Relaxed structures: Zr3Ba on amorphous SiO2

The learned potential PET-MAD made the oxide and the electrode by melting and quenching. DFT then relaxed the atoms toward forces of 0.1 eV/Å.

A periodic stack of oxide and electrode (Ba9O68Si34Zr27), relaxed in r2SCAN:
138
Lattice="10.5 0 0 0 10.5 0 0 0 26.0366" pbc="T T T"
Si 7.521 8.826 0.019
O 7.012 7.286 0.207
O 2.337 7.089 0.439
O 5.473 5.084 0.611
Si 3.477 8.162 0.858
Si 5.263 3.537 1.038
O 9.403 3.565 1.099
O 6.744 2.921 1.209
Si 0.29 4.405 1.235
Si 6.044 6.472 1.225
O 7.999 9.415 1.429
O 1.61 3.506 1.495
O 4.761 7.414 1.494
Si 8.181 2.914 1.955
O 2.968 9.2 1.968
O 8.564 1.388 2.233
O 2.563 1.252 2.296
O 4.226 3.411 2.287
Si 2.697 2.85 2.495
O 0.087 5.432 2.464
O 6.909 6.111 2.556
Si 8.291 10.369 2.691
Si 2.763 10.347 3.075
O 7.956 3.762 3.322
O 9.624 9.817 3.352
Si 7.513 5.244 3.792
O 7.073 10.325 3.763
Si 10.434 6.05 3.941
O 0.361 7.588 3.895
O 2.324 3.245 4.007
O 4.011 0.083 4.08
O 1.575 9.907 4.052
Si 0.192 9.131 4.322
O 8.86 5.932 4.404
O 4.91 7.364 4.597
O 6.317 5.103 4.903
O 0.961 5.307 4.95
Si 2.192 4.292 5.221
O 3.629 5.076 5.384
Si 4.993 5.909 5.374
Si 7.027 10.456 5.386
Si 4.182 0.268 5.674
O 5.71 0.815 5.841
O 10.237 9.215 5.864
O 8.376 0.56 5.956
Si 5.282 8.174 5.99
O 6.735 8.911 5.974
O 0.386 1.253 6.214
O 3.094 1.151 6.433
O 4.166 9.273 6.385
O 1.878 3.461 6.547
Si 9.794 0.081 6.794
O 5.283 6.73 6.841
Si 1.688 1.884 6.958
Ba 8.532 7.785 8.419
O 1.58 1.746 8.526
Ba 9.639 2.012 9.546
Ba 3.453 0.461 9.56
Ba 4.303 6.189 9.725
Zr 0.015 8.465 10.952
Zr 0.803 5.879 11.599
Zr 8.063 9.516 12.039
Zr 8.062 6.594 12.292
Zr 2.561 8.605 12.292
Zr 0.139 0.497 12.54
Zr 2.19 3.073 12.578
Zr 4.811 1.069 12.831
Zr 9.708 3.681 12.755
Zr 5.368 8.366 12.94
Zr 6.38 3.98 12.989
Zr 3.751 5.806 13.049
Zr 7.727 1.411 13.715
Zr 0.068 7.916 13.865
Zr 2.34 0.085 14.414
Zr 1.464 5.225 14.736
Zr 8.725 5.27 14.898
Zr 7.704 8.175 14.908
Zr 3.815 2.869 14.963
Zr 0.592 2.394 15.15
Zr 5.622 5.791 15.309
Zr 3.2 7.867 15.459
Zr 5.381 10.452 15.506
Zr 9.467 10.41 15.744
Zr 6.601 3.025 15.882
Zr 0.218 7.622 16.79
Zr 1.855 0.032 17.168
Ba 9.335 2.912 17.893
Ba 2.936 4.404 17.967
Si 10.101 9.958 18.324
O 9.925 6.742 18.535
Ba 7.434 7.631 18.538
Ba 5.455 1.19 19.116
O 2.931 0.458 19.291
Ba 2.736 8.262 19.598
O 1.103 2.366 19.807
O 0.206 4.687 19.856
Si 10.294 6.304 20.033
O 9.558 9.222 19.968
Si 1.964 1.087 20.384
Si 0.287 3.392 20.773
O 8.796 6.204 20.797
O 0.968 6.983 20.814
O 9.296 2.815 20.925
O 1.012 0.088 21.272
O 2.972 1.915 21.443
O 6.829 2.264 21.43
Si 10.043 9.825 21.364
O 6.627 7.237 21.82
O 8.888 0.386 21.867
Si 8.396 1.873 21.881
O 3.818 7.155 21.905
O 3.394 4.518 22.119
Si 7.883 6.213 22.115
O 0.994 3.479 22.222
Si 2.571 3.14 22.433
O 7.147 4.8 22.396
O 10.081 8.83 22.636
Si 5.272 7.443 22.677
Si 6.802 3.287 22.771
Si 3.492 5.896 22.968
O 5.311 8.896 23.334
O 8.169 2.567 23.358
O 8.723 6.696 23.405
O 5.469 3.107 23.612
O 4.944 6.197 23.72
O 2.898 2.704 23.945
Si 9.585 7.989 23.904
O 2.303 5.969 24.035
O 4.543 0.679 24.225
Si 4.368 2.253 24.443
Si 4.989 9.713 24.692
O 0.373 7.551 24.76
O 8.653 8.854 24.911
Si 1.409 6.459 25.303
O 3.833 8.971 25.531
O 6.317 9.8 25.586
O 0.574 5.216 25.906
O 4.506 2.654 25.971

A periodic stack of oxide and electrode (Ba9O68Si34Zr27), relaxed in r2SCAN:
138
Lattice="10.5 0 0 0 10.5 0 0 0 27.2454" pbc="T T T"
O 4.943 1.814 0.151
Si 9.396 7.893 1.121
O 7.945 8.611 1.228
Si 6.468 9.239 1.247
O 3.023 0.615 1.335
Si 5.552 1.719 1.641
O 10.382 9.048 1.655
O 6.352 0.309 1.763
O 9.719 6.567 2.027
O 6.218 3.161 2.098
O 5.694 8.25 2.245
O 0.87 0.773 2.444
Si 2.442 1.135 2.81
O 4.343 2.023 2.826
O 1.768 6.3 2.837
Si 10.409 10.092 2.866
O 4.028 4.758 3.076
Si 5.043 3.514 3.232
Si 0.202 6.018 3.228
O 8.96 0.199 3.354
O 0.133 4.421 3.498
O 1.997 2.533 3.608
Si 3.076 5.952 3.742
O 3.978 7.285 3.838
Si 5.481 7.816 3.751
O 2.99 0.038 3.911
O 0.487 9.37 4.206
Si 0.718 3.197 4.406
O 6.485 6.698 4.409
O 10.225 6.739 4.593
Si 8.847 1.046 4.744
O 9.846 2.314 4.651
O 5.766 3.54 4.662
O 5.726 9.126 4.692
O 7.28 1.279 5.102
O 2.574 5.647 5.226
Si 3.205 0.088 5.506
O 4.458 1.147 5.693
Si 0.372 9.808 5.75
O 1.313 3.55 5.886
O 9.49 0.153 5.979
Si 6.846 6.617 6.006
O 1.695 0.187 6.159
Si 6.034 1.205 6.159
Si 5.555 3.897 6.245
Si 9.948 6.973 6.17
O 8.318 7.192 6.303
Si 5.375 9.047 6.28
O 3.764 9.262 6.329
O 4.005 3.99 6.494
O 6.578 5.122 6.544
Si 2.452 4.646 6.596
O 0.162 8.443 6.604
O 5.833 7.616 6.84
O 6.208 10.281 6.973
O 6.142 2.566 7.064
O 10.489 5.955 7.22
Ba 2.09 7.416 8.434
Ba 10.21 3.808 8.585
Ba 8.316 9.569 8.852
Zr 5.92 2.787 9.695
Zr 3.865 4.645 10.126
Zr 6.467 5.806 10.624
Zr 2.938 2.142 11.001
Zr 1.384 5.107 11.485
Zr 8.047 1.878 11.632
Zr 9.982 7.357 11.712
Zr 2.446 9.512 11.658
Zr 5.171 0.454 11.789
Zr 6.967 8.449 12.076
Zr 8.637 4.846 12.29
Zr 3.886 6.746 12.278
Zr 9.86 10.063 12.338
Zr 5.742 3.476 12.564
Zr 0.383 2.453 12.704
Zr 2.987 3.892 13.741
Zr 2.789 0.934 13.9
Zr 6.311 6.147 14.029
Zr 1.446 8.263 13.988
Zr 7.111 0.263 14.061
Zr 4.544 8.904 14.138
Zr 0.473 5.401 14.377
Zr 8.815 8.218 14.481
Zr 8.439 3.268 14.593
Zr 9.892 0.565 15.067
Zr 3.429 6.397 15.36
Zr 0.912 2.791 15.774
Ba 5.275 2.646 16.278
Ba 2.067 9.645 17.279
Ba 9.432 6.368 17.545
Ba 6.336 8.892 17.522
Ba 2.529 4.903 18.398
Ba 9.072 1.45 18.648
O 7.637 10.049 19.683
Si 0.213 8.949 19.993
O 0.197 0.158 20.516
O 6.827 7.688 20.499
Si 7.864 8.986 20.838
O 9.396 8.41 20.907
O 1.617 8.597 20.882
O 5.177 5.637 21.283
O 2.647 6.195 21.28
O 4.299 8.151 21.26
Si 5.634 7.21 21.481
O 0.947 2.347 21.747
Si 2.736 7.802 21.653
O 3.201 3.767 21.88
Si 0.472 0.793 21.967
Si 3.776 5.271 22.037
O 7.45 9.443 22.372
Si 1.834 3.335 22.676
O 1.47 0.017 23.043
O 9.709 0.658 23.047
O 6.132 7.341 23.022
O 1.015 4.674 23.144
O 2.579 7.899 23.275
O 3.93 5.709 23.596
Si 6.894 8.631 23.655
O 2.259 2.582 24.038
Si 0.25 0.005 24.169
Si 3.171 6.91 24.42
O 5.809 9.506 24.502
O 10.006 6.302 24.609
Si 0.743 5.248 24.66
O 8.041 8.093 24.671
O 10.44 9.047 24.782
O 1.993 6.135 25.22
Si 9.53 7.753 25.201
O 0.473 1.119 25.341
Si 1.402 2.459 25.413
O 4.058 7.781 25.457
O 0.593 3.882 25.575
Si 4.821 9.194 25.754
O 3.73 10.376 26.057
O 2.464 2.215 26.594
O 9.611 7.569 26.806
Si 3.499 1.095 27.116
O 5.765 9.088 27.06
